Relaxed point defects in AgInLiTlSe4 (I-4)

Each is one defect in a periodic cell, named by the atoms that it adds and removes. Nearby atoms may have rearranged, and its site needn't be the most stable one. Unless it was free, the lattice is the bulk crystal's, which may come from another functional.

One Ag vacancy (Ag7In8Li8Se32Tl8), relaxed in r2SCAN+rVV10:
63
Lattice="-12.0688 0 0 0 -12.0688 0 18.1032 18.1032 11.9494" pbc="T T T"
In -9.113 -9.083 0.026
Ag -6.034 -6.034 0
In -2.956 -2.986 0.026
Ag -6.034 0 0.019
Se -1.367 -1.421 1.315
Se 1.367 1.421 1.315
Se -7.52 -7.63 1.492
Se -1.455 -7.631 1.493
Se -4.549 -4.439 1.492
Se 1.455 -4.438 1.493
Se -7.497 -1.591 1.523
Se -4.572 1.591 1.523
Li -0.057 -2.93 2.902
Tl -2.964 -0.065 2.916
Tl 2.964 0.065 2.916
Li 0.057 2.93 2.902
Tl -2.999 -6.039 2.977
Tl 2.999 -6.03 2.977
Li -6.026 -3.025 2.995
Li -6.043 3.025 2.995
Se 1.439 -1.55 4.449
Se -1.439 1.55 4.449
Se -1.414 -4.46 4.457
Se 4.597 -4.489 4.477
Se -4.585 -1.549 4.468
Se 4.585 1.549 4.468
Se -4.597 4.489 4.477
Se 1.414 4.46 4.457
Ag 3.002 -3.013 5.969
In 0 0 5.95
In 6.034 0 5.975
Ag -3.002 3.013 5.969
Ag 3.022 3.033 5.981
In 0 6.034 5.975
In 6.034 6.034 5.999
Ag 9.047 9.036 5.981
Se 1.545 1.437 7.472
Se 7.584 1.449 7.482
Se 4.484 4.595 7.501
Se 10.495 4.621 7.492
Se 1.574 7.448 7.492
Se 7.585 7.473 7.501
Se 4.485 10.619 7.482
Se 10.523 10.631 7.472
Tl 12.073 3.035 8.973
Tl 6.099 3.07 9.034
Li 8.964 5.977 9.048
Li 3.105 6.091 9.048
Tl 5.97 8.999 9.034
Tl 12.064 9.034 8.973
Li 3.01 12.061 8.955
Li 9.059 12.077 8.955
Se 7.625 10.606 10.426
Se 4.444 13.532 10.426
Se 13.665 4.579 10.456
Se 10.473 7.489 10.456
Se 13.665 10.583 10.458
Se 10.473 13.555 10.458
Se 7.455 4.667 10.635
Se 4.614 7.402 10.635
In 15.117 8.99 11.923
Ag 6.034 12.069 11.93
In 9.021 15.148 11.923
